Relaxed structures: P41212 Ti5Si4(001) on P4/ncc Sr3SiO5(101)

2 cells of Ti5Si4(001) on 1 of Sr3SiO5(101), with [100] along [010]; the film is strained by +3.4% and −4.1% in the plane and +0.3% along its normal. The learned potential PET-MAD placed the film on the substrate, for up to three pairs of terminations. DFT then relaxed up to 6 Å on each side of the interface, with the rest of the substrate held and the rest of the film rigid, and the same atoms of each slab alone.

The interface (70 O, 46 Si, 42 Sr and 40 Ti atoms), relaxed in r2SCAN+rVV10:
198
Lattice="6.9025 0 0 0 12.8065 0 0 0 46.08" pbc="T T F"
O 3.534 3.871 6.746
O 4.79 8.494 6.986
O 1.488 1.2 7.118
Sr 1.462 4.569 7.272
O 2.409 6.963 7.577
Sr 4.686 11.008 7.619
O 5.939 0.323 7.737
Sr 3.76 1.854 7.816
Si 3.482 8.158 7.909
Si 0.165 1.524 7.981
O 6.424 3.02 7.963
O 2.616 9.567 8.116
Sr 4.738 5.146 8.153
Sr 0.108 8.036 8.176
Sr 1.379 11.719 8.386
O 6.867 5.875 9.218
O 3.454 12.253 9.223
O 4.155 7.676 9.342
O 2.54 3.96 9.471
O 5.985 10.261 9.538
O 0.629 1.247 9.551
Sr 2.205 6.45 10.404
Sr 5.593 0.062 10.457
O 4.439 2.294 10.536
O 0.827 8.516 10.542
Sr 0.039 3.459 10.67
Si 3.406 3.544 10.789
Si 0.044 9.915 10.834
Sr 3.406 9.89 10.769
O 1.066 11.172 10.919
Sr 2.171 0.564 11.249
O 4.243 4.891 11.191
Sr 5.581 6.952 11.196
O 2.375 3.058 11.961
O 3.451 7.875 12.116
O 6.178 9.651 12.257
O 4.176 12.027 12.278
O 0 0.997 12.419
O 1.076 5.813 12.574
Sr 4.731 1.924 13.345
Sr 1.28 8.327 13.345
O 6.178 3.948 13.351
O 2.375 10.541 13.647
Si 0 5.366 13.721
Sr 3.451 5.429 13.681
Si 3.451 11.769 13.721
O 5.826 6.595 13.795
Sr 0 11.706 13.762
O 2.726 0.381 14.091
Sr 1.28 2.405 14.097
Sr 4.731 8.808 14.097
O 4.527 11.322 14.868
O 3.451 3.332 15.023
O 0.725 5.108 15.164
O 2.726 7.484 15.185
O 0 9.26 15.326
O 5.826 1.27 15.482
Sr 5.623 3.784 16.253
Sr 2.172 10.187 16.253
O 0.725 12.211 16.258
Si 0 0.823 16.628
Sr 3.451 0.886 16.588
O 4.527 5.997 16.554
Si 3.451 7.226 16.628
O 1.076 2.051 16.703
Sr 0 7.163 16.669
Sr 2.172 4.265 17.004
O 4.176 8.644 16.998
Sr 5.623 10.668 17.004
O 2.375 6.779 17.775
O 3.451 11.595 17.93
O 6.178 0.565 18.071
O 4.176 2.941 18.093
O 0 4.717 18.234
O 1.076 9.534 18.389
Sr 4.731 5.644 19.16
O 6.178 7.668 19.165
Sr 1.28 12.048 19.16
O 2.375 1.454 19.461
Si 3.451 2.683 19.535
Si 0 9.086 19.535
Sr 3.451 9.15 19.495
Sr 0 2.62 19.576
O 5.826 10.315 19.609
O 2.726 4.101 19.905
Sr 1.28 6.125 19.911
Sr 4.731 12.528 19.911
O 4.527 2.236 20.682
O 3.451 7.052 20.837
O 0.725 8.828 20.978
O 2.726 11.204 21
O 0.031 0.185 21.17
O 5.856 4.971 21.312
O 0.84 3.178 21.97
Sr 5.654 7.517 21.962
Sr 2.12 1.121 22.091
Si 0.038 4.51 22.449
Sr 3.44 4.536 22.434
O 4.511 9.741 22.395
Si 3.488 11.019 22.435
Sr 0.029 10.878 22.518
O 1.042 5.807 22.612
O 4.165 12.486 22.603
Sr 2.256 8.1 22.756
Sr 5.657 1.581 22.866
O 4.244 6.603 23.553
O 2.476 10.723 23.701
O 6.256 4.097 23.877
O 3.458 2.27 24.041
O 0.055 8.601 24.128
O 0.768 0.643 24.37
O 5.726 11.578 24.624
Si 3.637 6.436 25.04
Sr 4.922 9.317 24.988
O 2.849 5.024 25.099
Sr 0.423 6.326 25.115
Sr 3.313 12.774 25.093
O 2.704 7.75 25.211
Sr 1.468 2.924 25.415
Si 6.676 12.632 25.395
Sr 4.874 3.686 25.881
O 5.626 0.977 26.001
O 4.94 6.518 26.031
Sr 1.434 9.466 26.235
O 0.691 11.794 26.457
O 0.197 4.519 26.662
Ti 5.048 0.94 27.895
Ti 4.787 7.149 27.867
Si 2.525 0.755 28.352
Ti 0.203 5.073 28.396
Si 5.252 9.678 28.396
Ti 0.213 11.743 28.395
Si 2.28 6.973 28.457
Si 5.292 3.272 28.965
Ti 0.416 1.881 29.319
Ti 0.272 8.273 29.283
Ti 3.854 11.551 29.341
Ti 3.75 5.12 29.44
Si 1.708 10.277 29.875
Si 1.716 3.867 30.051
Si 5.763 6.462 30.122
Si 5.794 0.111 30.165
Ti 3.751 8.382 30.36
Ti 3.753 1.971 30.494
Ti 1.542 12.682 30.807
Ti 1.494 6.268 30.872
Ti 6.228 10.605 31.278
Ti 6.226 4.188 31.36
Si 1.308 8.675 31.618
Si 1.31 2.244 31.691
Si 4.122 6.124 31.82
Si 4.143 12.493 31.808
Ti 2.659 10.636 32.324
Ti 2.651 4.254 32.396
Ti 6.181 7.454 32.423
Ti 6.178 1.036 32.465
Si 4.685 2.892 32.972
Si 4.696 9.31 32.952
Si 0.652 11.889 33.131
Si 0.633 5.493 33.16
Ti 2.655 0.968 33.532
Ti 2.655 7.371 33.532
Ti 0.43 3.086 33.93
Ti 0.43 9.489 33.93
Ti 5.093 5.177 34.319
Ti 5.093 11.58 34.319
Si 3.024 3.26 34.68
Si 3.024 9.663 34.68
Si 0.199 0.668 34.873
Si 0.199 7.071 34.873
Ti 5.12 2.002 35.386
Ti 5.12 8.405 35.386
Ti 1.674 5.173 35.461
Ti 1.674 11.576 35.461
Si 3.67 0.082 36.025
Si 3.67 6.485 36.025
Si 6.445 3.926 36.195
Si 6.445 10.329 36.195
Ti 1.683 2.001 36.504
Ti 1.683 8.405 36.504
Ti 3.876 4.084 36.949
Ti 3.876 10.487 36.949
Ti 6.12 6.188 37.472
Ti 6.12 12.591 37.472
Si 4.151 1.643 37.731
Si 4.151 8.046 37.731
Si 1.24 4.303 37.818
Si 1.24 10.706 37.818
Ti 6.078 2.975 38.528
Ti 2.714 6.156 38.465
Ti 6.078 9.378 38.528
Ti 2.714 12.559 38.465
Si 0.826 1.224 38.99
Si 0.826 7.628 38.99
Ti 2.719 2.951 39.283
Ti 2.719 9.354 39.283
Si 4.576 4.761 39.377
Si 4.576 11.164 39.377

The strained slab of P41212 Ti5Si4(001) alone (32 Si and 40 Ti atoms), relaxed in r2SCAN+rVV10:
72
Lattice="6.9025 0 0 0 12.8065 0 0 0 25.6" pbc="T T F"
Ti 4.806 0.89 7.066
Ti 4.806 7.293 7.066
Si 2.322 0.506 7.506
Si 2.322 6.909 7.506
Ti 0.22 5.213 7.682
Ti 0.22 11.616 7.682
Si 5.328 3.313 7.8
Si 5.328 9.717 7.8
Ti 0.366 1.85 8.375
Ti 0.366 8.253 8.375
Ti 3.784 5.092 8.526
Ti 3.784 11.495 8.526
Si 1.72 3.829 9.135
Si 1.72 10.232 9.135
Si 5.737 0.112 9.263
Si 5.737 6.515 9.264
Ti 3.737 1.946 9.485
Ti 3.737 8.349 9.485
Ti 1.479 6.242 9.972
Ti 1.479 12.646 9.972
Ti 6.194 4.186 10.43
Ti 6.194 10.59 10.43
Si 1.285 2.223 10.782
Si 1.285 8.627 10.782
Si 4.101 6.085 10.939
Si 4.101 12.489 10.939
Ti 2.627 4.217 11.507
Ti 2.627 10.62 11.507
Ti 6.147 1.022 11.58
Ti 6.147 7.426 11.58
Si 4.67 2.883 12.093
Si 4.67 9.287 12.093
Si 0.611 5.467 12.276
Si 0.611 11.87 12.276
Ti 2.628 0.944 12.663
Ti 2.628 7.347 12.663
Ti 0.404 3.062 13.06
Ti 0.404 9.465 13.06
Ti 5.067 5.152 13.449
Ti 5.067 11.556 13.449
Si 2.997 3.236 13.81
Si 2.997 9.639 13.81
Si 0.172 0.644 14.003
Si 0.172 7.047 14.003
Ti 5.094 1.978 14.516
Ti 5.094 8.381 14.516
Ti 1.647 5.149 14.591
Ti 1.647 11.552 14.591
Si 3.643 0.058 15.155
Si 3.643 6.461 15.155
Si 6.418 3.902 15.325
Si 6.418 10.305 15.325
Ti 1.656 1.977 15.634
Ti 1.656 8.38 15.634
Ti 3.849 4.06 16.079
Ti 3.849 10.463 16.079
Ti 6.093 6.164 16.602
Ti 6.093 12.567 16.602
Si 4.124 1.619 16.861
Si 1.213 4.279 16.948
Si 4.124 8.022 16.861
Si 1.213 10.682 16.948
Ti 2.687 6.132 17.595
Ti 2.687 12.535 17.595
Ti 6.051 2.951 17.658
Ti 6.051 9.354 17.658
Si 0.799 1.2 18.12
Si 0.799 7.603 18.12
Ti 2.692 2.927 18.413
Ti 2.692 9.33 18.413
Si 4.549 4.737 18.508
Si 4.549 11.14 18.508

The interface (70 O, 46 Si, 42 Sr and 40 Ti atoms), relaxed in r2SCAN+rVV10:
198
Lattice="6.9025 0 0 0 12.8065 0 0 0 46.08" pbc="T T F"
O 0.039 10.204 6.935
O 4.913 7.38 7.019
O 1.435 1.945 7.127
Sr 4.877 10.963 7.419
O 6.032 0.419 7.712
Sr 1.24 4.508 7.666
O 2.392 6.673 7.68
Sr 0.262 8.153 7.788
O 6.032 3.084 7.927
Si 3.61 7.797 7.892
O 3.035 9.324 7.901
Si 0.074 1.722 7.999
Sr 3.732 1.694 8.136
Sr 1.332 11.625 8.094
Sr 4.837 5.219 8.4
O 3.433 12.399 9.102
O 2.819 3.827 9.346
O 4.115 7.47 9.435
O 0.599 1.483 9.546
O 0.006 5.536 9.457
O 5.654 10.284 9.736
O 0.731 8.526 10.403
Sr 2.15 6.468 10.461
Sr 5.641 12.787 10.456
Sr 3.366 9.832 10.618
O 4.463 2.217 10.675
O 0.984 11.162 10.749
Si 3.455 3.498 10.833
Si 6.835 9.906 10.787
Sr 6.849 3.432 10.932
Sr 2.138 0.495 11.196
O 4.251 4.858 11.236
Sr 5.6 7.003 11.235
O 2.375 3.058 11.98
O 3.451 7.875 12.135
O 6.178 9.651 12.276
O 4.176 12.027 12.298
O 0 0.997 12.439
O 1.076 5.813 12.594
Sr 4.731 1.924 13.365
O 6.178 3.948 13.37
Sr 1.28 8.327 13.365
Si 0 5.366 13.741
Sr 3.451 5.429 13.7
O 2.375 10.541 13.666
Si 3.451 11.769 13.741
O 5.826 6.595 13.815
Sr 0 11.706 13.781
O 2.726 0.381 14.111
Sr 1.28 2.405 14.116
Sr 4.731 8.808 14.116
O 4.527 11.322 14.887
O 3.451 3.332 15.042
O 0.725 5.108 15.183
O 2.726 7.484 15.205
O 0 9.26 15.346
O 5.826 1.27 15.501
Sr 5.623 3.784 16.272
Sr 2.172 10.187 16.272
O 0.725 12.211 16.277
Si 0 0.823 16.648
Sr 3.451 0.886 16.607
O 4.527 5.997 16.573
Si 3.451 7.226 16.648
O 1.076 2.051 16.722
Sr 0 7.163 16.688
Sr 2.172 4.265 17.023
O 4.176 8.644 17.018
Sr 5.623 10.668 17.023
O 2.375 6.779 17.794
O 3.451 11.595 17.949
O 6.178 0.565 18.09
O 4.176 2.941 18.112
O 0 4.717 18.253
O 1.076 9.534 18.408
Sr 4.731 5.644 19.179
O 6.178 7.668 19.184
Sr 1.28 12.048 19.179
O 2.375 1.454 19.48
Sr 3.451 9.15 19.514
Sr 0 2.62 19.595
Si 3.451 2.683 19.555
Si 0 9.086 19.555
O 5.826 10.315 19.629
O 2.726 4.101 19.925
Sr 1.28 6.125 19.93
Sr 4.731 12.528 19.93
O 4.527 2.236 20.701
O 3.451 7.052 20.856
O 0.725 8.828 20.997
O 2.726 11.204 21.019
O 0.039 0.24 21.18
O 5.817 5.016 21.563
O 0.788 3.217 21.953
Sr 2.121 1.185 22.138
Sr 5.614 7.532 22.194
Sr 3.392 4.557 22.317
O 4.484 9.791 22.483
Sr 0.06 10.834 22.477
Si 3.452 11.069 22.471
Si 0.129 4.568 22.573
O 1.145 5.86 22.615
O 4.126 12.556 22.604
Sr 5.724 1.57 22.836
Sr 2.285 8.164 22.799
O 2.374 10.811 23.658
O 4.151 6.269 23.793
O 3.419 2.624 23.978
O 6.687 4.222 24.146
O 0.059 8.647 24.09
O 5.938 11.802 24.441
O 1.085 0.735 24.475
Sr 3.468 0.19 25.059
Sr 0.625 6.544 25.186
O 2.847 7.997 25.208
Sr 4.888 9.663 25.245
Si 6.788 0.027 25.33
Si 3.798 6.69 25.315
Sr 4.844 3.703 25.576
O 5.801 1.343 25.661
Sr 1.474 3.006 25.754
O 5.242 7.067 25.99
O 3.088 5.407 26.081
Sr 1.393 9.864 26.216
O 3.364 11.174 26.501
O 0.167 12.133 26.761
Ti 5.954 1.084 27.698
Ti 5.761 7.409 27.818
Ti 3.415 5.49 28.246
Ti 3.655 11.651 28.248
Si 1.39 7.299 28.307
Si 1.552 1.072 28.388
Si 5.492 3.553 28.539
Si 5.501 9.823 28.606
Ti 0.097 11.778 29.028
Ti 3.626 2.107 29.138
Ti 0.076 5.342 29.242
Ti 3.522 8.438 29.197
Si 2.103 4.001 29.764
Si 2.061 10.41 29.782
Si 5.003 0.235 29.916
Si 4.916 6.59 30.007
Ti 0.011 2.173 30.306
Ti 0.06 8.547 30.319
Ti 2.345 0.015 30.633
Ti 2.3 6.426 30.686
Ti 4.51 4.315 31.125
Ti 4.507 10.743 31.117
Si 2.539 2.404 31.479
Si 2.516 8.818 31.498
Si 6.637 12.659 31.581
Si 6.586 6.239 31.671
Ti 4.57 1.179 32.24
Ti 1.176 4.373 32.178
Ti 1.175 10.796 32.194
Ti 4.551 7.592 32.286
Si 6.035 3.047 32.8
Si 6.035 9.459 32.789
Si 3.189 5.628 32.971
Si 3.197 12.035 32.959
Ti 1.176 1.112 33.355
Ti 1.176 7.515 33.355
Ti 3.401 3.23 33.753
Ti 3.401 9.633 33.753
Ti 5.64 5.321 34.141
Ti 5.64 11.724 34.141
Si 0.807 3.404 34.503
Si 0.807 9.807 34.503
Si 3.632 0.812 34.696
Si 3.632 7.216 34.696
Ti 5.613 2.146 35.208
Ti 5.613 8.55 35.208
Ti 2.157 5.317 35.284
Ti 2.157 11.72 35.284
Si 0.161 0.226 35.848
Si 0.161 6.63 35.848
Si 4.289 4.07 36.018
Si 4.289 10.473 36.018
Ti 2.148 2.146 36.327
Ti 2.148 8.549 36.327
Ti 6.857 4.228 36.772
Ti 6.857 10.632 36.772
Ti 4.614 6.332 37.295
Ti 4.614 12.735 37.295
Si 6.583 1.787 37.554
Si 2.591 4.447 37.64
Si 6.583 8.191 37.554
Si 2.591 10.851 37.64
Ti 1.117 6.301 38.288
Ti 1.117 12.704 38.288
Ti 4.655 3.119 38.351
Ti 4.655 9.522 38.351
Si 3.005 1.369 38.813
Si 3.005 7.772 38.813
Ti 1.112 3.095 39.106
Ti 1.112 9.498 39.106
Si 6.158 4.905 39.2
Si 6.158 11.308 39.2

The interface (70 O, 46 Si, 42 Sr and 40 Ti atoms), relaxed in r2SCAN+rVV10:
198
Lattice="6.9025 0 0 0 12.8065 0 0 0 46.08" pbc="T T F"
O 0.039 10.204 6.794
O 4.913 7.38 6.878
O 1.435 1.945 6.986
Sr 4.877 10.963 7.278
Sr 1.24 4.508 7.525
O 2.392 6.673 7.539
O 6.032 0.419 7.571
Sr 0.262 8.153 7.648
O 6.032 3.084 7.786
Si 3.61 7.797 7.751
O 3.035 9.324 7.76
Si 0.074 1.722 7.858
Sr 3.732 1.694 7.995
Sr 1.332 11.625 7.953
Sr 4.837 5.219 8.259
O 3.433 12.399 8.961
O 2.819 3.827 9.205
O 0.006 5.536 9.316
O 4.115 7.47 9.294
O 0.599 1.483 9.405
O 5.654 10.284 9.595
Sr 2.15 6.468 10.32
O 0.731 8.526 10.262
Sr 5.641 12.787 10.315
O 4.463 2.217 10.534
Sr 3.366 9.832 10.477
Si 6.835 9.906 10.646
O 0.984 11.162 10.608
Si 3.455 3.498 10.692
Sr 6.849 3.432 10.791
Sr 2.138 0.495 11.055
O 4.251 4.858 11.095
Sr 5.6 7.003 11.094
O 2.375 3.058 11.839
O 3.451 7.875 11.994
O 6.178 9.651 12.135
O 4.176 12.027 12.157
O 0 0.997 12.298
O 1.076 5.813 12.453
Sr 4.731 1.924 13.224
O 6.178 3.948 13.229
Sr 1.28 8.327 13.224
O 2.375 10.541 13.525
Si 0 5.366 13.6
Sr 3.451 5.429 13.559
Sr 0 11.706 13.64
Si 3.451 11.769 13.6
O 5.826 6.595 13.674
O 2.726 0.381 13.97
Sr 1.28 2.405 13.975
Sr 4.731 8.808 13.975
O 4.527 11.322 14.746
O 3.451 3.332 14.901
O 0.725 5.108 15.042
O 2.726 7.484 15.064
O 0 9.26 15.205
O 5.826 1.27 15.36
Sr 5.623 3.784 16.131
Sr 2.172 10.187 16.131
O 0.725 12.211 16.137
O 4.527 5.997 16.433
Si 0 0.823 16.507
Sr 3.451 0.886 16.466
Sr 0 7.163 16.547
Si 3.451 7.226 16.507
O 1.076 2.051 16.581
Sr 2.172 4.265 16.883
O 4.176 8.644 16.877
Sr 5.623 10.668 16.883
O 2.375 6.779 17.654
O 3.451 11.595 17.808
O 6.178 0.565 17.95
O 4.176 2.941 17.971
O 0 4.717 18.112
O 1.076 9.534 18.267
Sr 4.731 5.644 19.038
O 6.178 7.668 19.044
Sr 1.28 12.048 19.038
O 2.375 1.454 19.34
Si 3.451 2.683 19.414
Si 0 9.086 19.414
Sr 3.451 9.15 19.373
Sr 0 2.62 19.454
O 5.826 10.315 19.488
O 2.726 4.101 19.784
Sr 1.28 6.125 19.79
Sr 4.731 12.528 19.79
O 4.527 2.236 20.561
O 3.451 7.052 20.715
O 0.725 8.828 20.856
O 2.726 11.204 20.878
O 0.022 0.215 20.98
O 5.776 4.938 21.299
Sr 2.148 1.133 21.899
O 0.808 3.2 21.868
Sr 5.639 7.497 21.95
Sr 3.353 4.541 22.255
O 4.479 9.69 22.318
Sr 0.002 10.903 22.337
Si 3.476 10.977 22.318
Si 0.023 4.532 22.387
O 1.007 5.841 22.476
O 4.269 12.385 22.556
Sr 5.693 1.597 22.69
Sr 2.236 8.053 22.655
O 4.208 6.457 23.51
O 2.402 10.709 23.524
O 3.394 2.414 23.758
O 6.378 4.134 23.897
O 0.896 0.668 23.955
O 6.887 8.467 24.079
O 6.341 11.328 24.684
Sr 3.311 0.098 24.877
Si 3.53 6.369 24.974
Sr 4.873 9.396 25.047
O 2.584 5.042 25.053
O 2.714 7.771 25.095
Si 6.881 12.78 25.145
Sr 1.34 2.912 25.17
Sr 0.338 6.377 25.171
O 5.7 1.069 25.383
Sr 4.672 3.42 25.562
Sr 1.432 9.915 25.754
O 4.791 6.16 26.019
O 1.07 12.512 26.342
O 3.794 11.144 26.444
Ti 4.49 12.081 27.826
Si 2.935 1.6 27.877
Ti 4.671 6.071 27.959
Si 2.671 7.835 27.991
Si 6.633 4.249 28.125
Ti 1.254 12.526 28.331
Si 6.527 10.606 28.46
Ti 1.31 5.983 28.852
Ti 4.569 9.185 28.887
Ti 4.802 2.805 28.96
Si 6.104 0.777 29.415
Si 6.132 7.354 29.489
Si 3.28 4.671 29.579
Si 3.073 11.097 29.616
Ti 1.285 2.821 29.809
Ti 1.252 9.218 29.893
Ti 3.489 0.718 30.309
Ti 3.474 7.119 30.402
Ti 5.716 5.04 30.802
Ti 5.551 11.405 30.86
Si 0.932 0.52 31.013
Si 0.899 6.961 31.143
Si 3.723 3.126 31.318
Si 3.657 9.518 31.304
Ti 5.734 1.784 31.778
Ti 2.249 5.038 31.922
Ti 5.671 8.204 31.869
Ti 2.252 11.45 31.975
Si 0.257 3.706 32.434
Si 0.247 10.112 32.418
Si 4.329 6.288 32.646
Si 4.312 12.74 32.635
Ti 2.231 1.822 32.955
Ti 2.255 8.231 33.012
Ti 0.03 6.13 33.393
Ti 0.03 12.534 33.393
Ti 4.706 4.012 33.791
Ti 4.706 10.416 33.791
Si 6.718 2.123 34.166
Si 6.718 8.526 34.166
Si 2.659 5.947 34.352
Si 2.659 12.351 34.352
Ti 4.704 0.88 34.937
Ti 1.177 4.088 34.861
Ti 4.704 7.283 34.937
Ti 1.177 10.492 34.861
Si 3.229 2.746 35.489
Si 3.229 9.15 35.489
Si 6.049 5.293 35.666
Si 6.049 11.696 35.666
Ti 1.136 0.827 36.02
Ti 1.136 7.23 36.02
Ti 5.836 2.915 36.458
Ti 5.836 9.318 36.458
Ti 3.587 5.008 36.916
Ti 3.587 11.411 36.916
Si 1.575 3.164 37.167
Si 1.575 9.568 37.167
Si 5.622 0.507 37.318
Si 5.622 6.91 37.318
Ti 3.561 1.778 37.896
Ti 3.561 8.182 37.896
Ti 0.086 4.928 38.059
Ti 0.086 11.332 38.059
Si 2.01 6.387 38.58
Si 2.01 12.79 38.58
Ti 0.218 1.889 38.791
Ti 0.218 8.292 38.791
Si 5 3.579 38.898
Si 5 9.983 38.898
Ti 2.488 3.968 39.356
Ti 2.488 10.371 39.356

The strained slab of P41212 Ti5Si4(001) alone (32 Si and 40 Ti atoms), relaxed in r2SCAN+rVV10:
72
Lattice="6.9025 0 0 0 12.8065 0 0 0 25.6" pbc="T T F"
Si 2.765 1.324 7
Si 2.765 7.728 7
Ti 4.626 5.923 7.164
Ti 4.626 12.326 7.164
Si 6.515 4.205 7.448
Si 6.515 10.608 7.448
Ti 1.278 5.959 7.9
Ti 1.278 12.362 7.9
Ti 4.619 2.708 7.957
Ti 4.619 9.111 7.957
Si 6.118 0.874 8.634
Si 6.118 7.277 8.634
Si 3.188 4.604 8.723
Si 3.188 11.007 8.723
Ti 1.251 2.765 8.961
Ti 1.252 9.168 8.961
Ti 3.485 0.651 9.49
Ti 3.485 7.054 9.49
Ti 5.628 4.987 9.972
Ti 5.628 11.39 9.972
Si 0.904 0.506 10.253
Si 0.904 6.909 10.253
Si 3.677 3.06 10.418
Si 3.677 9.463 10.418
Ti 5.681 1.756 10.994
Ti 5.681 8.16 10.994
Ti 2.241 4.992 11.077
Ti 2.241 11.395 11.077
Si 0.248 3.661 11.566
Si 0.248 10.065 11.566
Si 4.31 6.262 11.786
Si 4.31 12.666 11.786
Ti 2.252 1.783 12.137
Ti 2.252 8.187 12.137
Ti 0.025 6.083 12.54
Ti 0.025 12.486 12.54
Ti 4.701 3.964 12.939
Ti 4.701 10.368 12.939
Si 6.713 2.075 13.313
Si 6.713 8.478 13.313
Si 2.654 5.899 13.499
Si 2.654 12.303 13.499
Ti 1.172 4.04 14.008
Ti 1.172 10.444 14.008
Ti 4.699 0.832 14.084
Ti 4.699 7.235 14.084
Si 3.224 2.699 14.636
Si 3.224 9.102 14.636
Si 6.044 5.245 14.813
Si 6.044 11.648 14.813
Ti 1.131 0.779 15.167
Ti 1.131 7.183 15.167
Ti 5.832 2.867 15.604
Ti 5.832 9.27 15.604
Ti 3.582 4.96 16.063
Ti 3.582 11.363 16.063
Si 1.57 3.116 16.314
Si 1.57 9.52 16.314
Si 5.617 0.459 16.465
Si 5.617 6.862 16.465
Ti 3.556 1.73 17.043
Ti 3.556 8.134 17.043
Ti 0.082 4.88 17.206
Ti 0.082 11.284 17.206
Si 2.005 6.339 17.727
Si 2.005 12.742 17.727
Ti 0.213 1.841 17.939
Ti 0.213 8.244 17.939
Si 4.995 3.532 18.046
Si 4.995 9.935 18.046
Ti 2.483 3.92 18.503
Ti 2.483 10.323 18.503
